Relaxed structures from a DFT study of interstitial H near the interface of SiO2 on Si(111)

They can include metastable forms and reference structures, such as a clean host or a free molecule. Learned potentials proposed many of the starting structures, and made any amorphous part.

A periodic cell (H13O170Si364, net moment 1 μB), relaxed in HSE06:
547
Lattice="11.5491 13.3358 0 -11.5491 13.3358 0 -0.2515 0.7446 30.4363" pbc="T T T"
Si -2.005 3.618 0.561
Si -2.003 16.955 0.557
Si -0.108 0.282 0.703
Si 0.025 6.9 0.74
Si 3.753 6.933 0.744
Si -5.949 10.336 0.695
Si -1.966 10.259 0.68
Si 1.848 10.278 0.738
Si 5.6 10.334 0.694
Si -3.948 13.543 0.669
Si 7.607 13.544 0.659
Si -0.109 13.617 0.702
Si 0.024 20.236 0.737
Si 3.752 20.264 0.741
Si -1.966 23.595 0.682
Si 1.848 23.614 0.736
Si 1.957 3.455 0.755
Si -7.772 13.731 0.798
Si 3.776 13.729 0.795
Si 1.955 16.789 0.752
Si -5.874 16.936 0.838
Si 5.675 16.935 0.837
Si -3.933 6.854 0.858
Si -3.932 20.191 0.857
Si -0.088 2.507 1.448
Si -3.962 9.169 1.356
Si 7.587 9.17 1.357
Si -9.699 12.522 1.449
Si 1.849 12.522 1.45
Si -3.898 15.803 1.406
Si -0.089 15.841 1.447
Si 7.65 15.801 1.407
Si 1.896 5.722 1.492
Si -1.938 5.802 1.488
Si -0.059 9.137 1.498
Si -7.798 9.151 1.523
Si 3.751 9.154 1.529
Si -5.88 12.524 1.519
Si -2.009 12.473 1.478
Si 5.672 12.524 1.509
Si 9.541 12.474 1.478
Si -1.939 19.137 1.487
Si 1.894 19.056 1.49
Si -0.059 22.473 1.497
Si -5.887 19.155 1.588
Si 5.661 19.154 1.588
Si -7.728 15.84 1.767
Si 3.821 15.839 1.764
Si -0.078 2.494 3.824
Si -1.964 5.8 3.842
Si -0.074 9.141 3.846
Si -3.935 9.159 3.757
Si 7.614 9.159 3.757
Si -9.703 12.499 3.82
Si -2.004 12.48 3.833
Si 1.846 12.498 3.82
Si 9.545 12.481 3.833
Si -3.903 15.809 3.793
Si -0.079 15.829 3.823
Si 7.646 15.807 3.794
Si -1.965 19.136 3.842
Si -0.074 22.476 3.845
Si 1.871 5.775 3.854
Si -7.776 9.15 3.868
Si 3.773 9.152 3.872
Si -5.862 12.496 3.869
Si 5.689 12.497 3.862
Si 1.87 19.11 3.852
Si -5.866 19.158 3.918
Si 5.683 19.157 3.918
Si -7.759 15.824 4.054
Si 3.79 15.823 4.051
Si -3.908 4.698 4.603
Si -2.015 8.04 4.596
Si 1.85 8.016 4.616
Si -5.837 8.059 4.635
Si 5.712 8.06 4.636
Si -7.79 11.381 4.639
Si -3.929 11.363 4.606
Si -0.074 11.373 4.612
Si 3.761 11.383 4.638
Si 7.62 11.364 4.605
Si -1.993 14.704 4.615
Si 9.556 14.704 4.615
Si -3.908 18.034 4.603
Si -2.015 21.376 4.595
Si 1.85 21.351 4.614
Si -0.073 24.709 4.611
Si -0.059 4.695 4.651
Si 3.778 4.722 4.732
Si -9.724 14.7 4.666
Si -5.805 14.703 4.678
Si 1.825 14.7 4.665
Si 5.744 14.702 4.676
Si -0.06 18.031 4.651
Si 3.777 18.057 4.73
Si -3.91 4.707 6.961
Si -0.065 4.703 6.998
Si -2.006 8.039 6.967
Si 1.852 8.027 6.969
Si -5.838 8.054 6.989
Si 5.711 8.054 6.99
Si -7.782 11.377 6.997
Si -3.92 11.362 6.968
Si -0.078 11.372 6.969
Si 3.768 11.378 6.996
Si 7.628 11.362 6.967
Si -9.718 14.696 7.02
Si -5.822 14.698 7.019
Si -1.997 14.704 6.975
Si 1.831 14.696 7.019
Si 5.727 14.698 7.018
Si 9.552 14.705 6.976
Si -3.911 18.043 6.961
Si -0.065 18.038 6.998
Si -2.007 21.375 6.966
Si 1.853 21.363 6.967
Si -0.078 24.708 6.968
Si 3.779 4.715 7.056
Si 3.779 18.05 7.054
Si -0.093 0.246 7.789
Si -1.996 3.594 7.755
Si 1.849 3.589 7.792
Si -3.923 6.927 7.771
Si -0.073 6.933 7.759
Si 3.783 6.945 7.779
Si 1.838 10.25 7.751
Si -5.846 10.273 7.774
Si -1.996 10.26 7.765
Si 5.702 10.273 7.774
Si -7.77 13.6 7.787
Si -3.906 13.576 7.773
Si -0.093 13.582 7.788
Si 3.779 13.6 7.787
Si 7.643 13.576 7.773
Si -5.823 16.932 7.766
Si -1.996 16.93 7.754
Si 1.849 16.925 7.791
Si 5.726 16.931 7.764
Si -3.923 20.263 7.771
Si -0.073 20.269 7.757
Si 3.783 20.28 7.777
Si -1.996 23.596 7.764
Si 1.837 23.585 7.751
Si -1.997 3.601 10.102
Si 1.851 3.593 10.136
Si -3.924 6.932 10.136
Si -0.062 6.934 10.117
Si 3.782 6.933 10.122
Si 1.83 10.243 10.104
Si -5.844 10.271 10.13
Si -1.994 10.265 10.131
Si 5.704 10.271 10.13
Si -3.917 13.577 10.122
Si -0.098 13.581 10.144
Si 7.632 13.577 10.123
Si 11.451 13.581 10.145
Si -5.817 16.931 10.107
Si -1.997 16.936 10.101
Si 1.852 16.929 10.135
Si 5.732 16.931 10.107
Si -3.925 20.268 10.136
Si -0.062 20.27 10.116
Si 3.783 20.269 10.121
Si -1.994 23.601 10.13
Si 1.83 23.578 10.104
Si -7.771 13.601 10.152
Si 3.777 13.601 10.152
Si -0.088 2.482 10.886
Si -1.983 5.827 10.885
Si 1.865 5.817 10.912
Si -0.086 9.141 10.944
Si -7.781 9.157 10.877
Si -3.914 9.163 10.915
Si 3.768 9.157 10.878
Si -9.71 12.459 10.882
Si -5.84 12.485 10.934
Si 1.839 12.459 10.882
Si 5.708 12.485 10.933
Si -3.901 15.8 10.885
Si -0.087 15.818 10.885
Si 7.648 15.801 10.885
Si -7.746 15.85 10.889
Si 3.803 15.85 10.889
Si -5.855 19.142 10.91
Si 5.695 19.142 10.91
Si -1.983 19.163 10.883
Si 1.865 19.153 10.909
Si -3.915 22.499 10.914
Si -0.087 22.477 10.943
Si -2.02 12.476 10.96
Si 9.529 12.476 10.96
Si -0.083 2.486 13.227
Si -1.967 5.832 13.231
Si 3.76 9.154 13.215
Si -9.72 12.443 13.226
Si 1.829 12.444 13.225
Si -3.887 15.797 13.231
Si -0.082 15.821 13.225
Si 7.662 15.797 13.231
Si -7.732 15.878 13.234
Si 3.817 15.878 13.233
Si -1.967 19.168 13.229
Si 3.761 22.49 13.214
Si 1.876 5.816 13.271
Si -0.101 9.132 13.321
Si -3.911 9.167 13.276
Si -5.844 12.488 13.298
Si -2.047 12.486 13.332
Si 5.704 12.488 13.297
Si 9.502 12.486 13.332
Si -5.863 19.131 13.267
Si 5.687 19.131 13.267
Si 1.877 19.153 13.269
Si -3.912 22.503 13.274
Si -0.101 22.468 13.319
Si -9.662 14.707 13.834
Si 1.887 14.707 13.833
Si -3.885 4.696 13.929
Si -5.854 8.044 13.942
Si 5.695 8.044 13.942
Si -3.885 18.032 13.927
Si -0.053 4.703 14.02
Si 1.866 8.035 14.048
Si -7.782 11.359 14.019
Si 3.767 11.359 14.02
Si -5.831 14.74 14.021
Si 5.718 14.74 14.021
Si -0.052 18.039 14.016
Si 1.867 21.372 14.045
Si -2.037 8.013 14.131
Si -0.119 11.372 14.064
Si -1.975 14.723 14.11
Si 9.573 14.723 14.111
Si -2.037 21.349 14.127
Si -0.119 24.707 14.064
Si -3.96 11.355 14.182
Si 7.589 11.355 14.181
Si -7.779 18.065 14.181
Si 3.77 18.065 14.179
Si -9.623 14.683 16.115
Si 1.927 14.684 16.114
Si -3.861 17.997 16.238
Si 7.69 17.996 16.242
Si -5.859 8.043 16.256
Si 5.69 8.043 16.257
Si -0.02 4.713 16.366
Si 1.877 8.039 16.401
Si -7.814 11.346 16.363
Si 3.734 11.346 16.364
Si -0.18 11.366 16.421
Si -5.834 14.751 16.364
Si 5.714 14.75 16.363
Si -0.019 18.05 16.362
Si 1.879 21.375 16.397
Si -0.18 24.699 16.42
Si -2.075 7.949 16.526
Si -1.944 14.747 16.501
Si 9.602 14.746 16.501
Si -2.074 21.284 16.521
Si -4.006 11.335 16.601
Si 7.542 11.333 16.599
Si -7.78 18.073 16.626
Si 3.77 18.074 16.624
Si -7.751 13.586 17.021
Si 3.797 13.586 17.02
Si 1.815 3.451 17.147
Si -4.101 6.792 17.15
Si 1.762 10.278 17.088
Si -11.482 13.625 17.053
Si 0.07 13.626 17.055
Si 1.816 16.788 17.144
Si -4.099 20.128 17.148
Si 1.764 23.614 17.086
Si -1.934 3.682 17.23
Si -0.04 6.929 17.167
Si -3.937 13.646 17.164
Si 7.609 13.643 17.165
Si -5.75 16.983 17.153
Si -1.934 17.02 17.223
Si 5.798 16.983 17.152
Si -0.038 20.265 17.16
Si 3.851 7.058 17.302
Si -5.994 10.158 17.266
Si -2.063 10.169 17.305
Si 5.554 10.158 17.265
Si 3.852 20.394 17.301
Si -2.065 23.503 17.303
H -7.808 13.621 18.5
H 3.74 13.622 18.499
O -11.006 13.794 18.631
O 0.551 13.797 18.633
O 1.526 2.991 18.722
O -4.641 6.471 18.699
O 1.644 10.312 18.719
O 1.528 16.331 18.721
O -4.634 19.807 18.699
O 1.651 23.646 18.717
O -4.116 13.863 18.788
O 7.428 13.857 18.79
O -5.408 17.222 18.758
O 6.136 17.221 18.758
O -1.82 3.918 18.866
O 4.136 7.455 18.903
O -6.303 9.854 18.879
O 5.243 9.857 18.878
O -1.821 17.259 18.859
O 4.137 20.789 18.902
O -2.013 23.293 18.95
O -2.008 9.966 18.952
Si 0.171 6.83 19.498
Si -10.353 14.965 19.539
Si 1.204 14.969 19.539
Si 0.171 20.167 19.49
Si -4.983 18.517 19.644
Si 6.561 18.516 19.644
Si -7.007 8.736 19.848
Si 4.538 8.738 19.847
H 1.216 5.853 19.876
H 1.208 19.182 19.871
O -1.287 6.276 20.037
O -1.293 19.622 20.025
O 0.605 8.293 20.104
Si 1.614 9.571 20.144
O -3.57 11.685 20.1
O 7.976 11.677 20.098
O 0.612 21.626 20.1
Si 1.619 22.904 20.141
Si -2.025 4.829 20.201
Si -3.518 13.292 20.157
Si 8.027 13.283 20.157
Si -2.021 18.171 20.193
O -2.007 13.803 20.345
O 9.538 13.793 20.343
O -9.013 14.423 20.258
O 2.548 14.436 20.258
Si -2.647 10.391 20.374
Si -2.649 23.719 20.373
O -3.617 4.918 20.452
O 3.142 9.205 20.513
O -3.612 18.253 20.455
O 3.146 22.539 20.514
O 0.128 1.901 20.712
O 0.138 15.238 20.715
O -6.229 18.721 20.67
O 5.316 18.715 20.672
O -3.562 9.249 21.047
O -6.014 8.502 21.129
O 5.531 8.507 21.128
O -3.562 22.579 21.052
O 1.114 10.659 21.217
O 1.117 23.991 21.214
O -1.495 10.723 21.433
O -4.35 13.821 21.398
O 7.196 13.81 21.4
Si -0.907 14.238 21.434
Si 10.638 14.23 21.431
O -1.493 24.054 21.426
O -1.415 4.16 21.518
O -6.79 14.716 21.537
O -1.392 17.505 21.501
O 4.765 14.723 21.551
Si -8.386 14.792 21.69
Si 3.168 14.799 21.696
O -0.163 12.906 21.949
O -0.158 26.236 21.941
Si -4.832 9.16 22.046
Si 6.713 9.164 22.046
Si -0.119 11.294 22.022
Si -0.117 24.625 22.016
O -8.836 16.288 22.124
O 2.718 16.293 22.135
Si 5.192 18.845 22.281
Si -6.36 18.853 22.278
Si -5.523 14.216 22.388
Si 6.032 14.216 22.396
O 1.389 6.839 22.598
O -5.234 10.62 22.616
O 6.318 10.629 22.607
O -1.528 15.137 22.637
O 10.016 15.117 22.641
O 1.391 20.147 22.594
O -4.91 6.089 22.68
O -4.915 19.432 22.685
O 3.94 6.446 22.757
O -8.904 13.77 22.842
O 2.642 13.773 22.84
O 3.943 19.774 22.764
Si -1.119 3.345 22.864
Si -1.11 16.7 22.856
H 0.614 7.251 22.978
H 0.607 20.55 22.968
O -6.437 17.445 23.067
O 5.122 17.439 23.074
O 0.421 3.426 23.24
O 0.427 16.773 23.249
O -5.96 12.976 23.293
O 5.59 12.98 23.304
O -4.432 8.397 23.438
O -4.966 15.348 23.376
O 6.601 15.345 23.382
O -4.449 21.741 23.444
Si 1.985 3.384 23.51
Si 1.99 16.72 23.523
O 0.017 24.167 23.544
Si 2.553 6.343 23.61
O 0.016 10.834 23.55
Si 2.555 19.671 23.615
Si -5.504 11.566 23.891
Si 6.049 11.566 23.89
Si -4.517 6.89 24.009
Si -4.53 20.233 24.016
O -1.86 4.012 24.118
O 2.443 4.805 24.052
Si -5.565 16.619 24.14
Si 5.992 16.611 24.148
O -1.857 17.396 24.092
O 2.455 18.137 24.075
Si -9.279 14.039 24.402
Si 2.27 14.033 24.402
O -3.122 6.323 24.632
O -9.202 15.629 24.645
O -3.135 19.673 24.646
O -10.795 13.597 24.676
O 0.756 13.586 24.68
O 2.344 15.622 24.653
O 4.828 11.046 24.801
O -6.729 11.053 24.801
O -4.331 17.406 24.787
O 7.222 17.396 24.807
O 2.311 10.86 24.943
O 7.337 11.749 24.867
O -4.218 11.755 24.87
H -1.675 13.049 24.892
H 9.86 13.104 24.891
O 2.376 7.13 25.023
Si 0.731 10.565 24.96
O 2.368 20.477 25.017
Si 0.72 23.913 24.962
O 2.3 24.211 24.956
Si -2.904 4.758 25.064
H -2.74 15.028 25.106
Si -2.91 18.103 25.058
O -5.755 19.97 25.064
O 5.809 19.968 25.06
O 0.589 9.003 25.289
O -8.242 13.246 25.35
O 3.309 13.236 25.344
O 0.583 22.353 25.299
O -6.528 16.2 25.365
O 5.025 16.189 25.368
Si -8.002 11.663 25.584
Si 3.55 11.653 25.578
Si -0.423 13.037 25.644
Si -0.434 26.398 25.637
O 0.007 24.88 26.04
Si 1.471 7.923 26.099
O 0.033 11.526 26.053
Si 1.467 21.266 26.098
Si -4.015 11.966 26.466
Si 7.536 11.975 26.46
O -2.452 4.642 26.613
O -2.463 17.963 26.606
Si -5.819 19.609 26.646
Si 5.735 19.61 26.642
O -2.612 11.291 26.911
O 8.936 11.3 26.914
O -4.044 13.525 26.875
O 7.511 13.539 26.851
Si -6.461 16.594 26.93
Si 5.088 16.592 26.931
O 0.342 7.125 26.968
O -0.572 13.94 26.962
O 10.977 13.96 26.959
O -5.752 18.047 27.033
O 5.79 18.048 27.032
O 0.339 20.465 26.965
O -4.508 7.025 27.176
O 2.466 8.58 27.195
O 3.763 11.443 27.171
O -7.785 11.45 27.176
O -4.515 20.366 27.176
O 2.464 21.916 27.196
O 4.362 6.797 27.287
O -5.188 11.233 27.266
O 6.362 11.252 27.269
O 4.366 20.143 27.274
O -7.912 16.659 27.608
O 3.635 16.652 27.606
O -5.635 15.465 27.72
O 5.92 15.471 27.726
O -0.613 3.146 27.805
O -0.918 9.366 27.8
O -3.073 15.74 27.841
O 8.487 15.744 27.805
O -0.622 16.468 27.79
O -0.921 22.706 27.8
Si -2.125 3.704 27.893
O -9.975 15.115 27.939
O 1.569 15.111 27.934
Si -2.13 17.033 27.892
Si 3.757 8.081 28.032
O -6.676 9.231 28.048
O 4.883 9.228 28.03
Si -6.538 10.833 28.01
Si 5.013 10.832 28.005
Si -4.258 14.683 27.979
Si 7.302 14.689 27.964
Si -0.027 14.984 28.048
Si 3.753 21.415 28.032
Si -0.023 1.658 28.053
O -2.077 7.045 28.101
Si -0.64 7.781 28.083
Si -2.236 10.265 28.1
O -2.082 20.385 28.092
Si -0.645 21.121 28.079
Si -2.239 23.606 28.099
Si -3.573 7.622 28.308
O -3.474 9.231 28.265
Si -3.576 20.963 28.305
O -3.477 22.572 28.261
Si -8.854 15.976 28.714
Si 2.69 15.971 28.71
O -2.322 4.419 29.337
O -2.31 17.761 29.333
O -0.452 1.082 29.497
O 0.008 7.612 29.544
O 3.38 7.691 29.54
O -2.072 11.092 29.473
O 5.065 11.346 29.524
O -6.478 11.357 29.526
O -4.26 14.074 29.47
O 7.313 14.082 29.457
O -0.454 14.416 29.497
O 0.002 20.949 29.541
O 3.377 21.008 29.536
O -2.074 24.43 29.474
O 1.995 3.817 29.599
O -8.034 14.918 29.637
O 3.51 14.913 29.634
O 1.99 17.149 29.596
O -4.259 7.218 29.694
H 1.613 10.983 29.683
O -4.258 20.559 29.693
H 1.611 24.321 29.681
H -6.286 17.695 29.794
H 5.265 17.695 29.793
